Relaxed surfaces of TaPd6Cu5 (Pmmm)

Miller indices refer to the conventional cell with roughly a = 3.9 Å, b = 3.9 Å, c = 11.1 Å. A slab's termination, or an adsorbate's site, needn't be the most stable one. Unless it was free, the lattice is the bulk crystal's, which may come from another functional.

A (001) slab (5 Cu, 6 Pd and 1 Ta atoms), relaxed in RPBE with the first 4 atoms held:
12
Lattice="3.9847 0 0 0 4.0009 0 0 0 24.0109" pbc="T T F"
Cu 0 0 10.846
Cu 1.992 2 10.89
Pd 1.992 0 12.687
Pd 0 2 12.693
Cu 0 0 7.534
Cu 1.992 2 7.527
Pd 1.992 0 9.167
Cu 0 2 9.169
Ta 0 0 14.646
Pd 1.992 2 14.619
Pd 1.992 0 16.503
Pd 0 2 16.505

A (001) slab with CO added as an adsorbate (1 C, 10 Cu, 1 O, 12 Pd and 2 Ta atoms), relaxed in RPBE with the first 16 atoms held:
26
Lattice="3.9847 4.0009 0 -3.9847 4.0009 0 0 0 24.0109" pbc="T T F"
Cu 0 0 6.284
Cu -1.992 2 6.277
Cu 1.992 2 6.277
Cu 0 4.001 6.284
Cu 0 2 7.919
Pd -1.992 4.001 7.917
Pd 1.992 4.001 7.917
Cu 0 6.001 7.919
Cu 0 0 9.596
Cu -1.992 2 9.64
Cu 1.992 2 9.64
Cu 0 4.001 9.596
Pd 0 2 11.443
Pd -1.992 4.001 11.437
Pd 1.992 4.001 11.437
Pd 0 6.001 11.443
Pd -1.923 2 13.376
Pd 1.923 2 13.376
Ta 0 4.02 13.396
Ta 0 7.982 13.396
Pd -1.993 4.001 15.244
Pd 1.992 4.001 15.244
Pd 0 6.001 15.231
Pd 0 2 15.462
C 0.003 1.995 17.403
O 0.005 1.995 18.557

A (001) slab with CO added as an adsorbate (1 C, 10 Cu, 1 O, 12 Pd and 2 Ta atoms), relaxed in RPBE with the first 16 atoms held:
26
Lattice="3.9847 4.0009 0 -3.9847 4.0009 0 0 0 24.0109" pbc="T T F"
Cu 0 0 6.284
Cu -1.992 2 6.277
Cu 1.992 2 6.277
Cu 0 4.001 6.284
Cu 0 2 7.919
Pd -1.992 4.001 7.917
Pd 1.992 4.001 7.917
Cu 0 6.001 7.919
Cu 0 0 9.596
Cu -1.992 2 9.64
Cu 1.992 2 9.64
Cu 0 4.001 9.596
Pd 0 2 11.443
Pd -1.992 4.001 11.437
Pd 1.992 4.001 11.437
Pd 0 6.001 11.443
Ta -0.007 0.006 13.406
Ta 0.022 3.978 13.369
Pd -1.961 5.971 13.35
Pd 1.951 6.041 13.385
Pd 0.024 1.981 15.236
Pd 2.007 3.974 15.236
Pd -1.892 3.979 15.359
Pd 0.019 5.9 15.364
C -0.796 4.802 16.967
O -0.885 4.887 18.127

A (001) slab with CO added as an adsorbate (1 C, 10 Cu, 1 O, 12 Pd and 2 Ta atoms), relaxed in RPBE with the first 16 atoms held:
26
Lattice="3.9847 4.0009 0 -3.9847 4.0009 0 0 0 24.0109" pbc="T T F"
Pd 0 2 6.256
Pd -1.992 4.001 6.258
Pd 1.992 4.001 6.258
Pd 0 6.001 6.256
Ta 0 0 8.114
Pd -1.992 2 8.141
Pd 1.992 2 8.141
Ta 0 4.001 8.114
Pd 0 2 10.068
Pd -1.992 4.001 10.074
Pd 1.992 4.001 10.074
Pd 0 6.001 10.068
Cu 0 0 11.915
Cu -1.992 2 11.871
Cu 1.992 2 11.871
Cu 0 4.001 11.915
Cu -0.031 2.001 13.6
Pd -1.992 3.955 13.598
Pd 1.992 4.047 13.598
Cu 0.03 6.002 13.599
Cu 0 0 15.219
Cu 1.992 2.001 15.182
Cu 0 4.001 15.219
Cu 1.991 6.001 15.443
C 1.977 6.011 17.301
O 1.965 6.019 18.454
